Relaxed structures: Ta4Pd

Films of Ta4Pd were cut with (001) or (010) faces. Each has the bulk's composition, and bare surfaces. Indices refer to the conventional cell of the ordered crystal (Fmmm). On the cubic axes of the simpler crystal in which Pd and Ta aren't told apart, (001) is of the type {110} and (010) is of the type {110}. The in-plane lattice was held at the bulk's, and all atoms relaxed.

Ta4Pd (Fmmm), relaxed in r2SCAN-L (VASP):
{"group": "Fmmm", "cell": {"a": 3.425, "b": 4.569, "c": 22.427}, "sites": [["Pd", "4a", 0, 0, 0], ["Ta", "8i", 0, 0, 0.1977], ["Ta", "8i", 0, 0, 0.4035]]}

The (001) surface of Ta4Pd (Fmmm), 11.1 Å film, relaxed in r2SCAN (our DFT code):
5
Lattice="2.8428 -0.0045 0 -0.7884 2.7313 0 0 0 21.7975" pbc="T T F"
Ta 1.027 1.363 6.571
Ta 0 0 8.75
Pd 1.027 1.363 10.899
Ta 0 0 13.047
Ta 1.027 1.363 15.227

The (001) surface of Ta4Pd (Fmmm), 11.1 Å film, relaxed in PBEsol (our DFT code):
5
Lattice="2.8163 -0.0002 0 -0.7771 2.707 0 0 0 21.7975" pbc="T T F"
Ta 1.02 1.353 6.582
Ta 0 0 8.761
Pd 1.02 1.353 10.899
Ta 0 0 13.036
Ta 1.02 1.353 15.216
